Relaxed structures from a DFT study of F at the Σ3 (112)[1-10] symmetric tilt grain boundary in fcc Cu

They can include metastable forms and reference structures, such as a clean host or a free molecule. Learned potentials proposed many of the starting structures, and made any amorphous part.

A periodic cell (232 Cu and 1 F atoms), relaxed in r2SCAN with the first 20 atoms held:
233
Lattice="5.0567 6.1932 0 -5.0567 6.1932 0 0 0 42.5377" pbc="T T T"
Cu 0 0.061 0.922
Cu -1.264 4.151 0.874
Cu 1.264 4.15 0.874
Cu -2.528 6.254 0.922
Cu 0 6.254 0.922
Cu 2.528 6.254 0.922
Cu -1.264 10.344 0.874
Cu 1.264 10.344 0.874
Cu -2.529 3.63 40.982
Cu 0 3.63 40.982
Cu 2.529 3.63 40.982
Cu 0 9.823 40.982
Cu -3.793 5.758 41.424
Cu -1.264 5.758 41.424
Cu 1.264 5.758 41.424
Cu 3.793 5.758 41.424
Cu -1.264 1.926 42.401
Cu 1.264 1.926 42.401
Cu -1.264 8.119 42.401
Cu 1.264 8.119 42.401
Cu 0.002 2.325 2.016
Cu -2.527 8.518 2.016
Cu 0.001 8.518 2.016
Cu 2.53 8.518 2.016
Cu -3.791 6.573 2.947
Cu -1.262 6.573 2.947
Cu 1.266 6.573 2.947
Cu 3.794 6.573 2.947
Cu -2.525 4.488 3.226
Cu 0.003 4.489 3.225
Cu 2.531 4.489 3.225
Cu 0.003 10.682 3.225
Cu -1.261 2.523 4.192
Cu 1.267 2.523 4.192
Cu -1.262 8.716 4.192
Cu 1.267 8.716 4.192
Cu 0.002 0.47 5.011
Cu -2.527 6.662 5.011
Cu 0.002 6.663 5.011
Cu 2.53 6.663 5.01
Cu -1.263 4.598 5.533
Cu 1.265 4.598 5.532
Cu -1.263 10.792 5.533
Cu 1.265 10.792 5.534
Cu 0.001 2.561 6.37
Cu -2.527 8.754 6.37
Cu 0.001 8.754 6.369
Cu 2.53 8.755 6.369
Cu -3.793 6.681 7.128
Cu -1.264 6.681 7.128
Cu 1.264 6.681 7.128
Cu 3.793 6.681 7.128
Cu -2.529 4.62 7.769
Cu -0.001 4.619 7.769
Cu 2.527 4.619 7.768
Cu -0.002 10.813 7.769
Cu -1.265 2.563 8.546
Cu 1.263 2.563 8.546
Cu -1.266 8.757 8.546
Cu 1.263 8.757 8.543
Cu -0.002 0.494 9.282
Cu -2.531 6.687 9.282
Cu -0.003 6.686 9.281
Cu 2.526 6.686 9.281
Cu -1.266 4.625 9.972
Cu 1.261 4.625 9.972
Cu -1.269 10.818 9.972
Cu 1.261 10.818 9.971
Cu -0.003 2.563 10.724
Cu -2.532 8.756 10.723
Cu -0.002 8.756 10.72
Cu 2.525 8.757 10.72
Cu 1.26 6.69 11.449
Cu -3.797 6.69 11.452
Cu -1.267 6.691 11.451
Cu 3.788 6.691 11.451
Cu -2.532 4.627 12.156
Cu -0.003 4.626 12.162
Cu 2.522 4.626 12.161
Cu -0.007 10.82 12.156
Cu -1.272 2.564 12.9
Cu 1.259 2.563 12.905
Cu -1.267 8.757 12.9
Cu 1.259 8.755 12.9
Cu -0.009 0.498 13.624
Cu -2.531 6.691 13.624
Cu -0.003 6.69 13.625
Cu 2.519 6.689 13.625
Cu -1.27 4.627 14.341
Cu -1.272 10.82 14.341
Cu 1.258 10.819 14.329
Cu 1.258 4.625 14.352
Cu -0.012 2.563 15.085
Cu -2.529 8.756 15.085
Cu -0.002 8.753 15.087
Cu 2.517 8.753 15.086
Cu -3.8 6.693 15.789
Cu -1.267 6.694 15.802
Cu 1.256 6.69 15.813
Cu 3.78 6.694 15.801
Cu -2.542 4.626 16.504
Cu -0.015 4.628 16.527
Cu 2.527 4.628 16.527
Cu -0.003 10.819 16.504
Cu -1.302 2.568 17.267
Cu 1.255 2.558 17.257
Cu 1.255 8.729 17.296
Cu -1.244 8.762 17.268
Cu -0.009 0.492 17.961
Cu -2.538 6.686 17.961
Cu -0.015 6.695 17.991
Cu 2.524 6.696 17.991
Cu -1.305 4.632 18.712
Cu 1.255 4.627 18.682
Cu 1.254 10.728 18.661
Cu -1.243 10.826 18.713
Cu -0.13 2.6 19.372
Cu -2.418 8.793 19.372
Cu 0.012 8.729 19.611
Cu 2.496 8.73 19.612
Cu -3.803 6.409 20.064
Cu 1.254 6.634 20.135
Cu -1.277 6.651 20.137
Cu 3.785 6.652 20.137
F 1.254 2.196 20.872
Cu -1.288 4.104 21.129
Cu 1.255 4.273 21.119
Cu -1.26 10.296 21.129
Cu 1.254 10.309 21.118
Cu -2.536 6.002 22.121
Cu -0.03 6.046 22.117
Cu 2.537 6.046 22.117
Cu -0.014 12.195 22.121
Cu 1.252 8.147 22.324
Cu -1.291 1.925 22.466
Cu -1.261 8.117 22.47
Cu 1.252 1.828 22.847
Cu -2.549 3.885 23.358
Cu -0.028 3.905 23.37
Cu 2.533 3.905 23.37
Cu -0.003 10.078 23.359
Cu -3.804 5.934 24.227
Cu 1.253 5.947 24.182
Cu -1.284 5.961 24.2
Cu 3.791 5.961 24.201
Cu 0.008 8.012 24.736
Cu 2.5 8.012 24.735
Cu -0.049 1.826 24.849
Cu -2.501 8.019 24.849
Cu -1.291 3.864 25.566
Cu 1.254 3.859 25.559
Cu 1.254 10.043 25.566
Cu -1.258 10.057 25.566
Cu -2.536 5.916 26.347
Cu -0.01 5.92 26.315
Cu 2.52 5.92 26.315
Cu -0.01 12.109 26.346
Cu -1.289 1.784 27
Cu 1.256 1.783 27.015
Cu -1.256 7.978 27
Cu 1.256 7.974 26.98
Cu -0.011 3.832 27.741
Cu 2.523 3.833 27.741
Cu -2.541 3.831 27.755
Cu -0.003 10.025 27.756
Cu -3.8 5.891 28.498
Cu -1.266 5.891 28.488
Cu 1.256 5.892 28.475
Cu 3.78 5.891 28.489
Cu -0.011 1.754 29.189
Cu -2.53 7.947 29.189
Cu -0.002 7.947 29.188
Cu 2.518 7.947 29.188
Cu -1.27 3.807 29.925
Cu 1.258 3.807 29.919
Cu -1.27 10 29.925
Cu 1.258 10.001 29.933
Cu -2.531 5.862 30.658
Cu -0.002 5.863 30.653
Cu 2.52 5.863 30.654
Cu -0.007 12.056 30.658
Cu -1.27 1.726 31.368
Cu 1.26 1.726 31.365
Cu -1.267 7.919 31.368
Cu 1.26 7.919 31.37
Cu -2.531 3.779 32.107
Cu -0.003 3.78 32.103
Cu 2.523 3.78 32.102
Cu -0.005 9.973 32.107
Cu -3.796 5.834 32.83
Cu -1.266 5.834 32.829
Cu 1.26 5.834 32.829
Cu 3.788 5.834 32.828
Cu -0.002 1.698 33.54
Cu -2.531 7.892 33.541
Cu -0.003 7.891 33.543
Cu 2.526 7.891 33.542
Cu -1.266 3.752 34.288
Cu 1.262 3.752 34.288
Cu -1.267 9.945 34.289
Cu 1.262 9.945 34.289
Cu -2.529 5.806 35
Cu -0.001 5.806 35.001
Cu 2.526 5.806 35.001
Cu -0.002 12 35
Cu -1.265 1.672 35.711
Cu 1.263 1.672 35.71
Cu -1.265 7.865 35.711
Cu 1.263 7.865 35.711
Cu -2.529 3.725 36.483
Cu -0.001 3.725 36.483
Cu 2.527 3.725 36.483
Cu -0.001 9.918 36.483
Cu -3.793 5.775 37.166
Cu -1.264 5.776 37.166
Cu 1.264 5.775 37.167
Cu 3.792 5.775 37.166
Cu 0.001 1.645 37.871
Cu -2.528 7.839 37.871
Cu 0.001 7.839 37.872
Cu 2.529 7.839 37.872
Cu -1.264 3.694 38.699
Cu 1.265 3.694 38.698
Cu -1.264 9.887 38.699
Cu 1.265 9.887 38.699
Cu -2.528 5.741 39.315
Cu 0.001 5.741 39.315
Cu 2.529 5.741 39.315
Cu 0.001 11.934 39.315
Cu -1.262 1.616 40.02
Cu 1.267 1.616 40.02
Cu -1.262 7.809 40.02
Cu 1.267 7.81 40.02

A periodic cell (232 Cu and 1 F atoms), relaxed in r2SCAN with the first 20 atoms held:
233
Lattice="5.0567 6.1932 0 -5.0567 6.1932 0 0 0 42.5377" pbc="T T T"
Cu 0 0.061 0.922
Cu -1.264 4.151 0.874
Cu 1.264 4.15 0.874
Cu -2.528 6.254 0.922
Cu 0 6.254 0.922
Cu 2.528 6.254 0.922
Cu -1.264 10.344 0.874
Cu 1.264 10.344 0.874
Cu -2.529 3.63 40.982
Cu 0 3.63 40.982
Cu 2.529 3.63 40.982
Cu 0 9.823 40.982
Cu -3.793 5.758 41.424
Cu -1.264 5.758 41.424
Cu 1.264 5.758 41.424
Cu 3.793 5.758 41.424
Cu -1.264 1.926 42.401
Cu 1.264 1.926 42.401
Cu -1.264 8.119 42.401
Cu 1.264 8.119 42.401
Cu 0.001 2.327 2.014
Cu -2.527 8.52 2.014
Cu 0.001 8.52 2.014
Cu 2.53 8.52 2.014
Cu -3.791 6.58 2.947
Cu -1.263 6.58 2.947
Cu 1.266 6.58 2.947
Cu 3.794 6.58 2.947
Cu -2.526 4.496 3.217
Cu 0.003 4.496 3.217
Cu 2.531 4.496 3.217
Cu 0.003 10.689 3.217
Cu -1.262 2.535 4.188
Cu 1.266 2.535 4.188
Cu -1.262 8.729 4.187
Cu 1.266 8.729 4.188
Cu 0.001 0.487 5.009
Cu -2.527 6.68 5.009
Cu 0.001 6.681 5.009
Cu 2.529 6.681 5.009
Cu -1.264 4.616 5.523
Cu 1.264 4.617 5.523
Cu -1.264 10.81 5.523
Cu 1.265 10.81 5.523
Cu 0 2.582 6.364
Cu -2.528 8.776 6.363
Cu 0 8.775 6.363
Cu 2.528 8.775 6.363
Cu -3.794 6.704 7.124
Cu -1.265 6.704 7.124
Cu 1.263 6.704 7.124
Cu 3.792 6.704 7.124
Cu -2.531 4.643 7.76
Cu -0.003 4.644 7.759
Cu 2.526 4.643 7.76
Cu -0.003 10.837 7.759
Cu -1.267 2.59 8.538
Cu 1.261 2.59 8.538
Cu -1.267 8.782 8.537
Cu 1.262 8.783 8.537
Cu -0.004 0.522 9.275
Cu -2.533 6.715 9.274
Cu -0.004 6.715 9.274
Cu 2.525 6.715 9.274
Cu -3.798 4.654 9.961
Cu -1.269 4.655 9.961
Cu 1.259 4.655 9.961
Cu 3.788 4.654 9.961
Cu -0.005 2.594 10.713
Cu -2.534 8.788 10.713
Cu -0.005 8.788 10.712
Cu 2.523 8.787 10.713
Cu -3.798 6.722 11.442
Cu -1.27 6.723 11.441
Cu 1.258 6.723 11.441
Cu 3.786 6.723 11.442
Cu -2.535 4.661 12.146
Cu -0.007 4.661 12.147
Cu 2.521 4.661 12.146
Cu -0.007 10.853 12.148
Cu -1.272 2.598 12.892
Cu 1.257 2.598 12.892
Cu -1.271 8.793 12.892
Cu 1.256 8.793 12.892
Cu -0.008 0.535 13.614
Cu -2.534 6.729 13.615
Cu -0.008 6.728 13.613
Cu 2.518 6.729 13.615
Cu -3.801 4.666 14.325
Cu -1.274 4.665 14.326
Cu 1.256 4.664 14.325
Cu 3.783 4.666 14.325
Cu -0.01 2.603 15.075
Cu -2.538 8.796 15.075
Cu -0.01 8.795 15.076
Cu 2.518 8.796 15.075
Cu -3.801 6.739 15.785
Cu -1.27 6.732 15.791
Cu 1.249 6.732 15.791
Cu 3.78 6.739 15.785
Cu -2.544 4.668 16.499
Cu -0.011 4.676 16.494
Cu 2.522 4.668 16.499
Cu -0.011 10.86 16.494
Cu -1.264 2.61 17.271
Cu 1.242 2.61 17.27
Cu -1.278 8.789 17.261
Cu 1.254 8.789 17.261
Cu -0.012 0.535 17.942
Cu -2.538 6.737 17.952
Cu 2.513 6.738 17.953
Cu -0.013 6.758 17.996
Cu -1.269 4.696 18.648
Cu 1.244 4.696 18.649
Cu -1.274 10.819 18.671
Cu 1.248 10.818 18.67
Cu -2.563 8.826 19.446
Cu 2.537 8.826 19.447
Cu -0.013 8.819 19.496
Cu -0.013 2.595 19.568
Cu -3.81 6.579 20.052
Cu 3.784 6.58 20.052
Cu -1.302 6.796 20.159
Cu 1.276 6.796 20.159
Cu -1.269 4.344 21
Cu 1.242 4.344 21
Cu -1.304 10.229 21.135
Cu 1.278 10.229 21.135
Cu -1.691 2.124 21.666
Cu 1.664 2.124 21.663
Cu -2.581 6.051 22.125
Cu -0.014 6.085 22.105
Cu 2.554 6.052 22.126
Cu -0.014 12.166 22.056
Cu -1.231 8.104 22.58
Cu 1.202 8.104 22.58
F -0.012 1.913 22.888
Cu -2.531 3.886 23.334
Cu 2.502 3.886 23.333
Cu -0.014 3.971 23.308
Cu -0.015 10.099 23.37
Cu -3.807 5.887 24.224
Cu -1.285 5.933 24.189
Cu 1.257 5.933 24.188
Cu 3.779 5.887 24.224
Cu -2.543 7.984 24.769
Cu -0.014 7.992 24.798
Cu 2.515 7.984 24.768
Cu -0.015 1.756 24.951
Cu -1.28 3.833 25.543
Cu 1.251 3.834 25.543
Cu -1.287 10.007 25.567
Cu 1.259 10.007 25.567
Cu -2.539 5.899 26.329
Cu -0.014 5.893 26.323
Cu 2.512 5.899 26.329
Cu -0.013 12.066 26.349
Cu -1.293 1.763 27.02
Cu 1.268 1.762 27.02
Cu -1.271 7.948 27.003
Cu 1.247 7.948 27.003
Cu -2.54 3.814 27.747
Cu -0.012 3.814 27.741
Cu 2.517 3.814 27.747
Cu -0.012 9.996 27.749
Cu -3.802 5.866 28.495
Cu -1.275 5.868 28.486
Cu 1.254 5.868 28.485
Cu 3.78 5.866 28.495
Cu -0.01 1.734 29.193
Cu -2.535 7.926 29.193
Cu -0.01 7.924 29.195
Cu 2.516 7.926 29.192
Cu -1.274 3.786 29.925
Cu 1.255 3.787 29.925
Cu -1.272 9.98 29.93
Cu 1.254 9.979 29.929
Cu -2.535 5.844 30.659
Cu -0.009 5.844 30.655
Cu 2.517 5.844 30.66
Cu -0.009 12.038 30.66
Cu -1.273 1.708 31.371
Cu 1.258 1.708 31.371
Cu -1.272 7.902 31.373
Cu 1.256 7.902 31.373
Cu -2.535 3.763 32.106
Cu -0.007 3.763 32.104
Cu 2.521 3.764 32.106
Cu -0.007 9.958 32.11
Cu -3.798 5.819 32.831
Cu -1.269 5.819 32.831
Cu 1.256 5.819 32.831
Cu 3.785 5.819 32.831
Cu -0.005 1.685 33.543
Cu -2.534 7.878 33.544
Cu -0.005 7.879 33.545
Cu 2.523 7.878 33.544
Cu -1.269 3.741 34.289
Cu 1.259 3.74 34.289
Cu -1.269 9.933 34.291
Cu 1.26 9.934 34.291
Cu -2.532 5.796 35.002
Cu -0.004 5.796 35.004
Cu 2.524 5.796 35.002
Cu -0.004 11.989 35.001
Cu -1.267 1.663 35.712
Cu 1.26 1.663 35.713
Cu -1.268 7.856 35.713
Cu 1.261 7.856 35.713
Cu -2.531 3.717 36.484
Cu -0.003 3.717 36.484
Cu 2.525 3.717 36.484
Cu -0.003 9.91 36.484
Cu -3.794 5.769 37.167
Cu -1.266 5.769 37.168
Cu 1.263 5.769 37.168
Cu 3.791 5.769 37.167
Cu -0.001 1.64 37.873
Cu -2.53 7.833 37.873
Cu -0.001 7.833 37.872
Cu 2.527 7.833 37.873
Cu -1.265 3.69 38.699
Cu 1.264 3.69 38.699
Cu -1.265 9.883 38.698
Cu 1.264 9.883 38.698
Cu -2.529 5.737 39.316
Cu 0 5.737 39.316
Cu 2.528 5.738 39.316
Cu 0 11.931 39.316
Cu -1.263 1.614 40.021
Cu 1.266 1.614 40.021
Cu -1.263 7.808 40.021
Cu 1.265 7.808 40.021

A periodic cell (231 Cu and 1 F atoms), relaxed in r2SCAN with the first 20 atoms held:
232
Lattice="5.0567 6.1932 0 -5.0567 6.1932 0 0 0 42.5377" pbc="T T T"
Cu 0 0.061 0.922
Cu -1.264 4.151 0.874
Cu 1.264 4.15 0.874
Cu -2.528 6.254 0.922
Cu 0 6.254 0.922
Cu 2.528 6.254 0.922
Cu -1.264 10.344 0.874
Cu 1.264 10.344 0.874
Cu -2.529 3.63 40.982
Cu 0 3.63 40.982
Cu 2.529 3.63 40.982
Cu 0 9.823 40.982
Cu -3.793 5.758 41.424
Cu -1.264 5.758 41.424
Cu 1.264 5.758 41.424
Cu 3.793 5.758 41.424
Cu -1.264 1.926 42.401
Cu 1.264 1.926 42.401
Cu -1.264 8.119 42.401
Cu 1.264 8.119 42.401
Cu 0.001 2.321 2.025
Cu -2.527 8.514 2.024
Cu 0.001 8.514 2.024
Cu 2.53 8.514 2.024
Cu -3.791 6.56 2.952
Cu -1.263 6.56 2.953
Cu 1.266 6.56 2.953
Cu 3.794 6.56 2.952
Cu -2.526 4.474 3.25
Cu 2.531 4.474 3.25
Cu 0.003 10.667 3.25
Cu 0.003 4.474 3.25
Cu -1.262 2.499 4.212
Cu 1.266 2.499 4.211
Cu -1.262 8.693 4.211
Cu 1.266 8.693 4.211
Cu 0.001 0.438 5.025
Cu -2.527 6.631 5.026
Cu 0.001 6.631 5.026
Cu 2.529 6.631 5.026
Cu -1.264 4.566 5.565
Cu 1.264 4.566 5.565
Cu -1.264 10.759 5.566
Cu 1.264 10.759 5.565
Cu 0.001 2.523 6.397
Cu -2.528 8.716 6.397
Cu 0 8.716 6.397
Cu 2.528 8.716 6.396
Cu -3.794 6.64 7.154
Cu -1.266 6.641 7.154
Cu 1.263 6.64 7.154
Cu 3.791 6.64 7.154
Cu -2.531 4.577 7.806
Cu -0.003 4.577 7.806
Cu 2.525 4.577 7.806
Cu -0.003 10.77 7.806
Cu -1.267 2.518 8.58
Cu 1.261 2.518 8.581
Cu -1.267 8.712 8.582
Cu 1.261 8.711 8.582
Cu -0.004 0.447 9.318
Cu -2.533 6.64 9.317
Cu -0.004 6.64 9.318
Cu 2.524 6.639 9.318
Cu -1.27 4.575 10.015
Cu 1.258 4.575 10.015
Cu -1.269 10.769 10.015
Cu 1.26 10.769 10.015
Cu -0.006 2.512 10.767
Cu -2.534 8.704 10.767
Cu -0.005 8.704 10.767
Cu 2.524 8.705 10.767
Cu -3.798 6.637 11.495
Cu -1.27 6.636 11.495
Cu 1.257 6.637 11.496
Cu 3.786 6.638 11.495
Cu -2.534 4.571 12.21
Cu -0.009 4.571 12.21
Cu 2.519 4.571 12.208
Cu -0.006 10.764 12.208
Cu -1.272 2.506 12.963
Cu 1.254 2.505 12.956
Cu -1.272 8.698 12.954
Cu 1.259 8.699 12.956
Cu -0.008 0.439 13.675
Cu -2.535 6.631 13.677
Cu -0.01 6.632 13.678
Cu 2.519 6.633 13.676
Cu -1.274 4.565 14.405
Cu 1.251 4.562 14.398
Cu -1.274 10.758 14.39
Cu 1.259 10.756 14.398
Cu -2.538 8.694 15.149
Cu -0.01 8.694 15.148
Cu -0.009 2.502 15.165
Cu 2.517 8.695 15.165
Cu -3.804 6.627 15.845
Cu 1.254 6.627 15.846
Cu -1.275 6.631 15.861
Cu 3.782 6.632 15.851
Cu -2.537 4.557 16.592
Cu -0.016 4.557 16.592
Cu 2.52 4.556 16.572
Cu -0.016 10.749 16.572
Cu -1.277 2.499 17.378
Cu 1.261 2.483 17.365
Cu -1.277 8.679 17.36
Cu 1.242 8.676 17.366
Cu -0.016 0.428 18.006
Cu -2.541 6.61 18.015
Cu -0.013 6.61 18.017
Cu 2.519 6.621 18.006
Cu 1.245 4.543 18.748
Cu 1.257 10.736 18.749
Cu -1.278 4.569 18.798
Cu -1.277 10.728 18.763
Cu -0.013 2.504 19.627
Cu -2.571 8.707 19.599
Cu 0.016 8.705 19.601
Cu 2.515 8.696 19.628
Cu -3.856 6.588 20.114
Cu 1.302 6.588 20.114
Cu 3.78 6.61 20.137
F -1.283 7.098 20.442
Cu 1.249 4.072 21.132
Cu 1.252 10.265 21.132
Cu -1.278 3.984 21.173
Cu -1.277 10.233 21.164
Cu -2.529 5.97 22.036
Cu -0.027 5.97 22.036
Cu 2.509 5.977 22.085
Cu -0.007 12.171 22.086
Cu -1.279 1.857 22.413
Cu 1.249 1.893 22.352
Cu 1.251 8.086 22.351
Cu -1.278 8.086 22.552
Cu -2.539 3.859 23.329
Cu -0.017 3.859 23.329
Cu 2.504 3.856 23.343
Cu -0.004 10.049 23.344
Cu -3.79 5.921 24.136
Cu -1.277 5.929 24.133
Cu 1.234 5.921 24.136
Cu 3.779 5.909 24.154
Cu -0.014 1.788 24.692
Cu -2.553 7.981 24.722
Cu -0.001 7.981 24.722
Cu 2.516 7.981 24.692
Cu -1.277 3.825 25.516
Cu 1.247 3.826 25.522
Cu -1.277 10.015 25.532
Cu 1.256 10.019 25.522
Cu -2.537 5.887 26.276
Cu -0.015 5.887 26.277
Cu 2.51 5.889 26.268
Cu -0.005 12.082 26.268
Cu -1.275 1.751 26.929
Cu 1.251 1.752 26.934
Cu -1.275 7.945 26.941
Cu 1.255 7.946 26.934
Cu -2.537 3.802 27.703
Cu -0.013 3.802 27.703
Cu 2.515 3.803 27.707
Cu -0.008 9.997 27.706
Cu -3.802 5.863 28.438
Cu -1.274 5.864 28.442
Cu 1.254 5.864 28.439
Cu 3.782 5.864 28.43
Cu -0.009 1.726 29.136
Cu -2.538 7.92 29.139
Cu -0.008 7.921 29.14
Cu 2.52 7.92 29.137
Cu -1.273 3.781 29.885
Cu 1.254 3.781 29.886
Cu -1.272 9.975 29.885
Cu 1.258 9.975 29.886
Cu -2.536 5.84 30.616
Cu -0.007 5.84 30.616
Cu 2.522 5.839 30.612
Cu -0.009 12.033 30.612
Cu -1.271 1.704 31.327
Cu 1.257 1.704 31.328
Cu -1.271 7.897 31.329
Cu 1.258 7.897 31.328
Cu -2.534 3.759 32.071
Cu -0.007 3.759 32.071
Cu 2.521 3.759 32.07
Cu -0.006 9.953 32.07
Cu -3.799 5.815 32.795
Cu -1.27 5.816 32.797
Cu 1.26 5.816 32.795
Cu 3.787 5.816 32.795
Cu -0.005 1.681 33.51
Cu -2.533 7.874 33.511
Cu -0.005 7.874 33.511
Cu 2.524 7.875 33.51
Cu -1.268 3.737 34.263
Cu 1.26 3.737 34.261
Cu -1.268 9.93 34.26
Cu 1.26 9.93 34.261
Cu -2.532 5.793 34.976
Cu -0.003 5.793 34.976
Cu 2.525 5.793 34.976
Cu -0.003 11.986 34.976
Cu -1.267 1.66 35.688
Cu 1.261 1.66 35.688
Cu -1.267 7.853 35.689
Cu 1.262 7.854 35.688
Cu -2.531 3.715 36.464
Cu -0.002 3.715 36.464
Cu 2.526 3.715 36.462
Cu -0.002 9.908 36.462
Cu -3.794 5.767 37.151
Cu -1.266 5.767 37.15
Cu 1.263 5.768 37.151
Cu 3.791 5.767 37.151
Cu -0.001 1.639 37.857
Cu -2.529 7.832 37.858
Cu 0 7.833 37.858
Cu 2.528 7.833 37.857
Cu -1.264 3.69 38.686
Cu 1.264 3.69 38.687
Cu -1.264 9.883 38.686
Cu 1.264 9.883 38.687
Cu -2.528 5.738 39.308
Cu 0 5.738 39.308
Cu 2.528 5.738 39.308
Cu 0 11.931 39.308
Cu -1.263 1.616 40.014
Cu 1.265 1.616 40.014
Cu -1.263 7.809 40.014
Cu 1.266 7.809 40.014
